Relaxed structures: Fm-3m SrO(100) on P43212 ZnP2(001)

10 cells of SrO(100) on 5 of ZnP2(001), with [021] along [120]; the film is strained by −2.2% and −2.2% in the plane and +1.4% along its normal. The learned potential PET-MAD placed the film on the substrate, for up to three pairs of terminations. DFT then relaxed up to 6 Å on each side of the interface, with the rest of the substrate held and the rest of the film rigid, and the same atoms of each slab alone.

The interface (70 O, 80 P, 70 Sr and 40 Zn atoms), relaxed in r2SCAN+rVV10:
260
Lattice="5.0366 10.0732 0 -10.0732 5.0366 0 0 0 48" pbc="T T F"
P -1.407 1.012 6.551
P -6.443 6.048 6.551
P -1.407 6.048 6.551
P -6.443 11.085 6.551
P -1.407 11.085 6.551
Zn -8.041 4.403 6.959
Zn -3.005 4.403 6.959
Zn 2.032 4.403 6.959
Zn -3.005 9.44 6.959
Zn 2.032 9.44 6.959
P -2.405 2.392 7.901
P -10.039 5.072 7.946
P -5.003 5.072 7.946
P 0.034 5.072 7.946
P -7.441 7.429 7.901
P -2.405 7.429 7.901
P 2.632 7.429 7.901
P -5.003 10.109 7.946
P 0.034 10.109 7.946
P -2.405 12.465 7.901
P -9.102 6.626 9.144
P -4.066 6.626 9.144
P 0.971 6.626 9.144
P -4.066 11.663 9.144
P 0.971 11.663 9.144
Zn -5.735 3.268 9.291
Zn -0.698 3.268 9.291
Zn -5.735 8.305 9.291
Zn -0.698 8.305 9.291
Zn -5.735 13.341 9.291
Zn -8.33 5.718 11.143
Zn -3.293 5.718 11.143
Zn 1.743 5.718 11.143
Zn -3.293 10.755 11.143
Zn 1.743 10.755 11.143
P -6.642 4.037 11.297
P -1.606 4.037 11.297
P -6.642 9.074 11.297
P -1.606 9.074 11.297
P 3.431 9.074 11.297
P -2.477 2.422 12.526
P -5.078 4.94 12.491
P -0.042 4.94 12.491
P -7.513 7.459 12.526
P -2.477 7.459 12.526
P 2.56 7.459 12.526
P -5.078 9.977 12.491
P -0.042 9.977 12.491
P -2.477 12.495 12.526
P -5.078 15.014 12.491
P -0.913 1.519 13.72
P -5.949 6.556 13.72
P -0.913 6.556 13.72
P -5.949 11.592 13.72
P -0.913 11.592 13.72
Zn -4.262 3.2 13.874
Zn 0.775 3.2 13.874
Zn -4.262 8.236 13.874
Zn 0.775 8.236 13.874
Zn -4.262 13.273 13.874
Zn -6.873 5.811 15.735
Zn -1.837 5.811 15.735
Zn -6.873 10.848 15.735
Zn -1.837 10.848 15.735
Zn 3.2 10.848 15.735
P -3.518 4.124 15.889
P 1.519 4.124 15.889
P -3.518 9.16 15.889
P 1.519 9.161 15.889
P -3.518 14.197 15.889
P -2.615 2.56 17.083
P -5.133 4.995 17.118
P -0.096 4.995 17.118
P -7.651 7.597 17.083
P -2.615 7.597 17.083
P 2.422 7.597 17.083
P -5.133 10.032 17.118
P -0.096 10.032 17.118
P 4.94 10.032 17.118
P -2.615 12.633 17.083
P -6.04 3.426 18.316
P -0.999 3.426 18.317
P -6.021 8.456 18.301
P -1.002 8.463 18.325
P 4.043 8.477 18.339
Zn 0.67 6.791 18.431
Zn 0.669 1.737 18.461
Zn -4.333 6.779 18.469
Zn -4.35 11.81 18.465
Zn 0.691 11.813 18.486
Zn -1.733 4.324 20.34
Zn -6.871 4.358 20.291
Zn -6.805 9.408 20.265
P 1.589 6.051 20.415
Zn -1.719 9.286 20.407
Zn 3.32 9.451 20.362
P -8.594 5.989 20.5
P -3.374 6.045 20.471
P -3.411 11.012 20.459
P 1.61 11.101 20.532
P -4.985 5.089 21.556
P 0.056 5.127 21.629
P -7.654 7.647 21.588
P 2.391 7.692 21.643
P -4.965 10.069 21.632
P 0.067 10.103 21.709
P -2.656 12.707 21.706
P -2.547 2.641 21.809
P -0.046 0.181 21.859
P -2.484 7.557 21.881
Zn -5.691 7.038 22.59
Zn -5.717 12.057 22.573
Zn -0.629 12.122 22.612
P 1.086 3.66 22.858
P -4.064 3.679 22.977
P -4.016 8.603 23.009
P 1.024 8.615 23.021
P -4.073 13.671 23.03
Zn -0.54 6.66 23.329
Zn -0.738 2.171 23.361
O -0.559 6.094 25.185
O -1.002 2.342 25.284
Sr -2.588 4.497 25.684
Sr 1.959 10.939 25.687
Sr 1.105 3.977 25.805
Sr -6.027 4.954 25.849
Sr -9.489 5.379 25.804
Sr 1.578 7.538 25.846
Sr -2.089 8.115 25.795
Sr -5.521 8.53 25.865
Sr -4.993 12.038 25.926
O -4.495 2.92 26.025
O -4.022 6.475 25.978
O -7.54 6.998 25.959
O 3.551 9.017 26.02
O -0.034 9.51 26.023
O -7.048 10.542 26.003
Sr -1.52 11.539 25.954
O -3.53 10.07 26.098
O -2.955 13.529 26.112
O -2.43 4.473 28.327
O 0.957 3.987 28.362
O -9.574 5.521 28.422
Sr -4.016 6.487 28.438
Sr -7.536 6.989 28.447
O 1.49 7.469 28.428
O -1.983 7.97 28.428
O 2.058 11.04 28.435
Sr -1.007 2.44 28.464
Sr -4.5 2.965 28.451
O -6.019 4.991 28.457
Sr -0.502 6.006 28.517
O -5.536 8.5 28.465
Sr 3.535 9.018 28.463
Sr 0.021 9.524 28.462
Sr -3.513 10.014 28.512
Sr -7.032 10.521 28.472
O -1.487 11.53 28.494
O -5.035 12.035 28.492
Sr -3.002 13.55 28.517
O -0.993 2.463 31.067
O -4.519 2.967 31.067
Sr 1.021 3.974 31.067
Sr -2.504 4.478 31.067
Sr -6.03 4.981 31.067
Sr -9.556 5.485 31.067
O -0.49 5.989 31.067
O -4.015 6.492 31.067
O -7.541 6.996 31.067
Sr 1.525 7.5 31.067
Sr -2.001 8.004 31.067
Sr -5.526 8.507 31.067
O 3.54 9.011 31.067
O 0.014 9.514 31.067
O -3.512 10.018 31.067
O -7.037 10.522 31.067
Sr 2.029 11.025 31.067
Sr -1.497 11.529 31.067
Sr -5.023 12.033 31.067
O -3.008 13.544 31.067
Sr -0.993 2.463 33.677
Sr -4.519 2.967 33.677
O 1.021 3.974 33.677
O -2.504 4.478 33.677
O -6.03 4.981 33.677
O -9.556 5.485 33.677
Sr -0.49 5.989 33.677
Sr -4.015 6.492 33.677
Sr -7.541 6.996 33.677
O 1.525 7.5 33.677
O -2.001 8.004 33.677
O -5.526 8.507 33.677
Sr 3.54 9.011 33.677
Sr 0.014 9.514 33.677
Sr -3.512 10.018 33.677
Sr -7.037 10.522 33.677
O 2.029 11.025 33.677
O -1.497 11.529 33.677
O -5.023 12.033 33.677
Sr -3.008 13.544 33.677
O -0.993 2.463 36.287
O -4.519 2.967 36.287
Sr 1.021 3.974 36.287
Sr -2.504 4.478 36.287
Sr -6.03 4.981 36.287
Sr -9.556 5.485 36.287
O -0.49 5.989 36.287
O -4.015 6.492 36.287
O -7.541 6.996 36.287
Sr 1.525 7.5 36.287
Sr -2.001 8.004 36.287
Sr -5.526 8.507 36.287
O 3.54 9.011 36.287
O 0.014 9.514 36.287
O -3.512 10.018 36.287
O -7.037 10.522 36.287
Sr 2.029 11.025 36.287
Sr -1.497 11.529 36.287
Sr -5.023 12.033 36.287
O -3.008 13.544 36.287
Sr -0.993 2.464 38.897
Sr -4.519 2.968 38.897
O 1.021 3.976 38.89
O -2.504 4.479 38.89
O -6.03 4.983 38.89
O -9.556 5.487 38.89
Sr -0.49 5.99 38.897
Sr -4.015 6.494 38.897
Sr -7.541 6.997 38.897
O 1.525 7.501 38.89
O -2.001 8.005 38.89
O -5.526 8.509 38.89
Sr 3.54 9.012 38.897
Sr 0.014 9.516 38.897
Sr -3.512 10.019 38.897
Sr -7.037 10.523 38.897
O 2.029 11.027 38.89
O -1.497 11.531 38.89
O -5.023 12.034 38.89
Sr -3.008 13.545 38.897
O -0.993 2.46 41.402
O -4.519 2.963 41.402
O -0.489 5.986 41.402
O -4.015 6.489 41.402
O -7.541 6.993 41.402
O 3.54 9.008 41.402
O 0.014 9.511 41.402
O -3.511 10.015 41.402
O -7.037 10.518 41.402
O -3.008 13.54 41.402
Sr 1.022 3.974 41.487
Sr -2.504 4.477 41.487
Sr -6.029 4.981 41.487
Sr -9.555 5.485 41.487
Sr 1.525 7.499 41.487
Sr -2 8.003 41.487
Sr -5.526 8.507 41.487
Sr 2.029 11.025 41.487
Sr -1.496 11.529 41.487
Sr -5.022 12.032 41.487

The strained slab of Fm-3m SrO(100) alone (70 O and 70 Sr atoms), relaxed in r2SCAN+rVV10:
140
Lattice="5.0366 10.0732 0 -10.0732 5.0366 0 0 0 28.8" pbc="T T F"
Sr 1.011 3.983 6.612
Sr -2.515 4.487 6.612
Sr -6.041 4.99 6.612
Sr -9.566 5.494 6.612
Sr 1.514 7.508 6.612
Sr -2.011 8.012 6.612
Sr -5.537 8.516 6.612
Sr 2.018 11.034 6.612
Sr -1.508 11.538 6.612
Sr -5.033 12.041 6.612
O -1.004 2.471 6.677
O -4.53 2.975 6.677
O -0.5 5.997 6.677
O -4.026 6.5 6.677
O -7.552 7.004 6.677
O 3.529 9.019 6.677
O 0.003 9.523 6.677
O -3.522 10.026 6.677
O -7.048 10.53 6.677
O -3.019 13.552 6.677
Sr -1.004 2.472 9.192
Sr -4.53 2.976 9.192
O 1.011 3.983 9.165
O -2.515 4.487 9.165
O -6.041 4.991 9.165
O -9.566 5.494 9.165
Sr -0.501 5.998 9.192
Sr -4.026 6.502 9.192
Sr -7.552 7.005 9.192
O 1.514 7.509 9.165
O -2.011 8.012 9.165
O -5.537 8.516 9.165
Sr 3.529 9.02 9.192
Sr 0.003 9.524 9.192
Sr -3.522 10.027 9.192
Sr -7.048 10.531 9.192
O 2.018 11.034 9.165
O -1.508 11.538 9.165
O -5.033 12.042 9.165
Sr -3.019 13.553 9.192
O -1.004 2.473 11.79
O -4.529 2.976 11.79
Sr 1.011 3.983 11.79
Sr -2.515 4.487 11.79
Sr -6.04 4.991 11.79
Sr -9.566 5.494 11.79
O -0.5 5.998 11.79
O -4.026 6.502 11.79
O -7.551 7.005 11.79
Sr 1.515 7.509 11.79
Sr -2.011 8.013 11.79
Sr -5.537 8.516 11.79
O 3.529 9.02 11.79
O 0.003 9.524 11.79
O -3.522 10.027 11.79
O -7.048 10.531 11.79
Sr 2.018 11.035 11.79
Sr -1.507 11.538 11.79
Sr -5.033 12.042 11.79
O -3.018 13.553 11.79
Sr -1.004 2.473 14.4
Sr -4.529 2.976 14.4
O 1.011 3.983 14.4
O -2.515 4.487 14.4
O -6.04 4.991 14.4
O -9.566 5.494 14.4
Sr -0.5 5.998 14.4
Sr -4.026 6.502 14.4
Sr -7.551 7.005 14.4
O 1.515 7.509 14.4
O -2.011 8.013 14.4
O -5.537 8.516 14.4
Sr 3.529 9.02 14.4
Sr 0.003 9.524 14.4
Sr -3.522 10.027 14.4
Sr -7.048 10.531 14.4
O 2.018 11.035 14.4
O -1.507 11.538 14.4
O -5.033 12.042 14.4
Sr -3.018 13.553 14.4
O -1.004 2.473 17.01
O -4.529 2.976 17.01
Sr 1.011 3.983 17.01
Sr -2.515 4.487 17.01
Sr -6.04 4.991 17.01
Sr -9.566 5.494 17.01
O -0.5 5.998 17.01
O -4.026 6.502 17.01
O -7.551 7.005 17.01
Sr 1.515 7.509 17.01
Sr -2.011 8.013 17.01
Sr -5.537 8.516 17.01
O 3.529 9.02 17.01
O 0.003 9.524 17.01
O -3.522 10.027 17.01
O -7.048 10.531 17.01
Sr 2.018 11.035 17.01
Sr -1.507 11.538 17.01
Sr -5.033 12.042 17.01
O -3.018 13.553 17.01
Sr -1.004 2.474 19.62
Sr -4.529 2.977 19.62
O 1.011 3.985 19.613
O -2.515 4.489 19.613
O -6.04 4.992 19.613
O -9.566 5.496 19.613
Sr -0.5 5.999 19.62
Sr -4.026 6.503 19.62
Sr -7.551 7.007 19.62
O 1.515 7.511 19.613
O -2.011 8.014 19.613
O -5.537 8.518 19.613
Sr 3.529 9.021 19.62
Sr 0.004 9.525 19.62
Sr -3.522 10.029 19.62
Sr -7.048 10.532 19.62
O 2.018 11.036 19.613
O -1.507 11.54 19.613
O -5.033 12.044 19.613
Sr -3.018 13.554 19.62
O -1.003 2.469 22.125
O -4.529 2.973 22.125
O -0.5 5.995 22.125
O -4.025 6.498 22.125
O -7.551 7.002 22.125
O 3.53 9.017 22.125
O 0.004 9.521 22.125
O -3.522 10.024 22.125
O -7.047 10.528 22.125
O -3.018 13.55 22.125
Sr 1.012 3.983 22.21
Sr -2.514 4.487 22.21
Sr -6.04 4.99 22.21
Sr -9.565 5.494 22.21
Sr 1.515 7.509 22.21
Sr -2.01 8.012 22.21
Sr -5.536 8.516 22.21
Sr 2.019 11.034 22.21
Sr -1.507 11.538 22.21
Sr -5.032 12.042 22.21
